Relaxed surfaces of Zr3Se4 (Cmmm)

Miller indices refer to the conventional cell with roughly a = 7.9 Å, b = 10.7 Å, c = 3.8 Å. A slab's termination, or an adsorbate's site, needn't be the most stable one. Unless it was free, the lattice is the bulk crystal's, which may come from another functional.

A (111) slab (32 Se and 24 Zr atoms), relaxed in r2SCAN with the first 18 atoms held:
56
Lattice="7.605 0 0 -3.4989 12.7046 0 0 0 27.9948" pbc="T T F"
Zr 0 0 12.373
Zr 3.803 0 12.373
Zr -1.749 6.352 12.373
Zr 2.053 6.352 12.373
Se 1.962 1.753 13.166
Se 5.646 1.806 13.227
Se 0.212 8.106 13.166
Se 3.896 8.158 13.227
Zr 0.074 3.437 13.997
Zr -1.676 9.79 13.997
Se 2.106 5.069 14.768
Se 5.791 5.121 14.829
Se 0.357 11.421 14.768
Se 4.041 11.474 14.829
Zr 1.897 0.522 15.622
Zr 5.699 0.522 15.622
Zr 0.147 6.875 15.622
Zr 3.95 6.875 15.622
Se 2.007 6.172 7.325
Zr 2.179 8.844 7.947
Se 4.196 10.498 7.858
Se 0.309 10.662 7.987
Se 5.755 4.379 8.315
Zr 0.164 5.933 9.346
Zr 2.319 11.941 9.303
Zr -1.745 11.992 9.315
Zr 3.844 6.055 9.364
Se 3.847 1.127 9.847
Se 0.021 1.226 9.802
Se -1.725 7.666 9.93
Se 1.87 7.882 10.265
Zr 3.971 9.548 10.451
Zr 5.79 3.007 10.677
Se 0.229 4.52 11.532
Se 3.863 4.58 11.589
Se -1.533 10.857 11.589
Se 2.142 10.935 11.742
Se 3.861 2.292 16.253
Se -0.069 2.37 16.406
Se 2.14 8.647 16.406
Se -1.831 8.707 16.463
Zr 0.213 10.22 17.318
Zr 2.031 3.679 17.543
Se 4.133 5.345 17.729
Se 0.122 5.561 18.065
Se 2.156 12.1 18.148
Se -1.624 12.001 18.192
Zr 2.159 7.172 18.631
Zr -1.766 7.294 18.649
Zr 0.143 1.235 18.68
Zr 3.684 1.286 18.691
Se 0.248 8.848 19.679
Se 5.694 2.565 20.008
Zr 3.824 4.383 20.048
Se 1.807 2.729 20.137
Se 3.996 7.055 20.67
